Relaxed crystal structures

Zr2Au2N (P-3m1), relaxed in r2SCAN:
{"group": "P-3m1", "cell": {"a": 3.332, "c": 8.862}, "sites": [["N", "1a", 0, 0, 0], ["Zr", "2d", "1/3", "2/3", 0.1386], ["Au", "2d", "2/3", "1/3", 0.3787]]}

Zr2Au2N (R-3m), relaxed in r2SCAN:
{"group": "R-3m", "cell": {"a": 3.287, "c": 27.106}, "sites": [["N", "3a", 0, 0, 0], ["Zr", "6c", 0, 0, 0.2871], ["Au", "6c", 0, 0, 0.1258]]}

Au2Zr5N4 (P-3m1), relaxed in r2SCAN:
{"group": "P-3m1", "cell": {"a": 3.265, "c": 17.002}, "sites": [["Zr", "1a", 0, 0, 0], ["N", "2d", "1/3", "2/3", 0.0768], ["Zr", "2d", "2/3", "1/3", 0.156], ["N", "2c", 0, 0, 0.233], ["Zr", "2d", "1/3", "2/3", 0.3068], ["Au", "2d", "2/3", "1/3", 0.4345]]}

Au2Zr5N4 (P-3m1), relaxed in r2SCAN:
{"group": "P-3m1", "cell": {"a": 3.227, "c": 17.594}, "sites": [["Zr", "1a", 0, 0, 0], ["N", "2d", "1/3", "2/3", 0.0766], ["Zr", "2d", "2/3", "1/3", 0.1496], ["N", "2c", 0, 0, 0.2313], ["Zr", "2d", "2/3", "1/3", 0.3127], ["Au", "2d", "1/3", "2/3", 0.4366]]}

Au2Zr5N4 (R-3m), relaxed in r2SCAN:
{"group": "R-3m", "cell": {"a": 3.256, "c": 51.293}, "sites": [["Zr", "3a", 0, 0, 0], ["N", "6c", 0, 0, 0.3582], ["Zr", "6c", 0, 0, 0.2808], ["N", "6c", 0, 0, 0.4132], ["Zr", "6c", 0, 0, 0.1032], ["Au", "6c", 0, 0, 0.1883]]}

Au2Zr5N4 (P63/mmc), relaxed in r2SCAN:
{"group": "P6_3/mmc", "cell": {"a": 3.243, "c": 34.402}, "sites": [["Zr", "2b", 0, 0, 0.25], ["N", "4f", "1/3", "2/3", 0.2093], ["Zr", "4f", "2/3", "1/3", 0.1717], ["N", "4e", 0, 0, 0.1339], ["Zr", "4f", "1/3", "2/3", 0.0959], ["Au", "4f", "2/3", "1/3", 0.0324]]}

Zr2Sb2N (P-3m1), relaxed in r2SCAN:
{"group": "P-3m1", "cell": {"a": 3.302, "c": 11.263}, "sites": [["N", "1a", 0, 0, 0], ["Zr", "2d", "1/3", "2/3", 0.1118], ["Sb", "2d", "2/3", "1/3", 0.3269]]}

Au2Zr6N5 (R-3m), relaxed in r2SCAN:
{"group": "R-3m", "cell": {"a": 3.262, "c": 58.904}, "sites": [["N", "3a", 0, 0, 0], ["Zr", "6c", 0, 0, 0.3553], ["N", "6c", 0, 0, 0.2887], ["Zr", "6c", 0, 0, 0.0675], ["N", "6c", 0, 0, 0.4228], ["Zr", "6c", 0, 0, 0.2224], ["Au", "6c", 0, 0, 0.1478]]}

Au2Hf3Zr4N6 (R-3m), relaxed in r2SCAN:
{"group": "R-3m", "cell": {"a": 3.226, "c": 67.231}, "sites": [["Hf", "3a", 0, 0, 0], ["N", "6c", 0, 0, 0.3146], ["Zr", "6c", 0, 0, 0.3724], ["N", "6c", 0, 0, 0.0596], ["Hf", "6c", 0, 0, 0.2546], ["N", "6c", 0, 0, 0.4305], ["Zr", "6c", 0, 0, 0.1173], ["Au", "6c", 0, 0, 0.1834]]}

Au2Hf3Zr4N6 (R-3m), relaxed in r2SCAN:
{"group": "R-3m", "cell": {"a": 3.204, "c": 68.24}, "sites": [["Hf", "3a", 0, 0, 0], ["N", "6c", 0, 0, 0.3152], ["Zr", "6c", 0, 0, 0.3726], ["N", "6c", 0, 0, 0.2729], ["Hf", "6c", 0, 0, 0.0789], ["N", "6c", 0, 0, 0.4305], ["Zr", "6c", 0, 0, 0.2158], ["Au", "6c", 0, 0, 0.1501]]}

Au2Zr6Ti3N8 (P63/mmc), relaxed in r2SCAN:
{"group": "P6_3/mmc", "cell": {"a": 3.15, "c": 55.357}, "sites": [["Ti", "2c", "1/3", "2/3", 0.25], ["N", "4e", 0, 0, 0.2268], ["Zr", "4f", "2/3", "1/3", 0.2034], ["N", "4f", "1/3", "2/3", 0.1802], ["Ti", "4e", 0, 0, 0.157], ["N", "4f", "1/3", "2/3", 0.1338], ["Zr", "4f", "2/3", "1/3", 0.11], ["N", "4e", 0, 0, 0.0864], ["Zr", "4f", "1/3", "2/3", 0.0617], ["Au", "4f", "2/3", "1/3", 0.0208]]}

Au2Hf3Zr4N6 (I4mm), relaxed in r2SCAN:
{"group": "I4mm", "cell": {"a": 3.193, "c": 41.658}, "sites": [["Zr", "2a", 0, 0, 0], ["Au", "2a", 0, 0, 0.5426], ["Au", "2a", 0, 0, 0.4572], ["Zr", "2a", 0, 0, 0.6114], ["N", "2a", 0, 0, 0.1153], ["Hf", "2a", 0, 0, 0.1683], ["N", "2a", 0, 0, 0.6659], ["Zr", "2a", 0, 0, 0.7223], ["N", "2a", 0, 0, 0.224], ["Hf", "2a", 0, 0, 0.2784], ["N", "2a", 0, 0, 0.7768], ["Zr", "2a", 0, 0, 0.8324], ["N", "2a", 0, 0, 0.3349], ["Hf", "2a", 0, 0, 0.3887], ["N", "2a", 0, 0, 0.8865]]}
